Relaxed structures: R3m BaTiO3(11-20) on F-43m GaAs(110)

1 cell of BaTiO3(11-20) on 1 of GaAs(110), with [1-10-1] along [1-10]; the film is strained by −0.1% and −0.4% in the plane and +0.7% along its normal. The learned potential PET-MAD placed the film on the substrate, for up to three pairs of terminations. DFT then relaxed up to 6 Å on each side of the interface, with the rest of the substrate held and the rest of the film rigid, and the same atoms of each slab alone.

The interface (12 As, 7 Ba, 12 Ga, 21 O and 7 Ti atoms), relaxed in r2SCAN+rVV10:
59
Lattice="3.9949 0 0 0 5.6497 0 0 0 57.6" pbc="T T F"
As 3.987 1.229 7.115
Ga 1.99 2.421 7.784
Ga 3.994 0.015 9.268
As 1.995 4.246 9.368
As 3.994 1.387 11.334
Ga 1.997 2.811 11.366
Ga 0 0 13.348
As 1.998 4.237 13.348
As 0 1.412 15.345
Ga 1.998 2.825 15.345
Ga 0 0 17.343
As 1.998 4.237 17.343
As 0 1.412 19.34
Ga 1.998 2.825 19.34
Ga 0 0 21.337
As 1.998 4.237 21.337
As 0 1.412 23.335
Ga 1.998 2.825 23.335
As 1.995 4.233 25.324
Ga 3.992 5.646 25.341
As 3.988 1.423 27.334
Ga 1.991 2.84 27.335
Ga 3.988 5.514 29.215
As 1.986 4.114 29.384
O 0.038 0.742 30.977
Ba 2.098 2.273 32.062
Ti 0.162 5.285 32.436
O 2.021 5.089 32.452
O 0.042 3.606 33.583
O 0.061 0.877 33.74
O 2.024 2.326 35.091
Ti 0.162 2.449 35.078
Ba 2.103 5.193 35.153
O 0.066 3.733 36.455
O 0.067 0.909 36.554
Ba 2.094 2.399 37.94
O 2.051 5.148 37.941
Ti 0.123 5.303 37.94
O 0.068 0.872 39.344
O 0.069 3.698 39.386
O 2.051 2.323 40.787
Ti 0.123 2.479 40.786
Ba 2.094 5.224 40.787
O 0.069 0.873 42.232
O 0.068 3.696 42.19
Ba 2.094 2.399 43.633
O 2.051 5.148 43.633
Ti 0.123 5.303 43.632
O 0.068 0.872 45.037
O 0.069 3.698 45.078
Ba 2.097 5.19 46.437
O 2.037 2.319 46.492
Ti 0.153 2.463 46.498
O 0.069 0.874 47.809
O 0.064 3.623 47.952
Ti 0.098 5.402 49.22
O 2.061 5.037 49.304
Ba 2.086 2.356 49.44
O 0.073 0.955 50.476

The strained slab of R3m BaTiO3(11-20) alone (7 Ba, 21 O and 7 Ti atoms), relaxed in r2SCAN+rVV10:
35
Lattice="3.9949 0 0 0 5.6497 0 0 0 33.6" pbc="T T F"
O 0.071 0.983 7.123
Ba 2.079 2.368 8.163
O 2.061 5.058 8.293
Ti 0.083 5.418 8.365
O 0.063 3.634 9.624
O 0.063 0.882 9.789
O 2.033 2.336 11.093
Ti 0.147 2.48 11.091
Ba 2.089 5.205 11.143
O 0.062 3.744 12.477
O 0.064 0.915 12.578
Ba 2.089 2.406 13.952
O 2.046 5.155 13.953
Ti 0.119 5.311 13.951
O 0.063 0.879 15.356
O 0.064 3.705 15.397
O 2.046 2.33 16.799
Ti 0.119 2.486 16.797
Ba 2.089 5.231 16.798
O 0.064 0.881 18.243
O 0.063 3.704 18.202
Ba 2.089 2.406 19.644
O 2.046 5.155 19.645
Ti 0.119 5.311 19.643
O 0.063 0.879 21.048
O 0.064 3.705 21.089
Ba 2.092 5.198 22.448
O 2.032 2.326 22.503
Ti 0.148 2.47 22.509
O 0.064 0.881 23.82
O 0.06 3.63 23.964
Ti 0.093 5.409 25.232
O 2.056 5.044 25.315
Ba 2.081 2.364 25.451
O 0.068 0.963 26.487
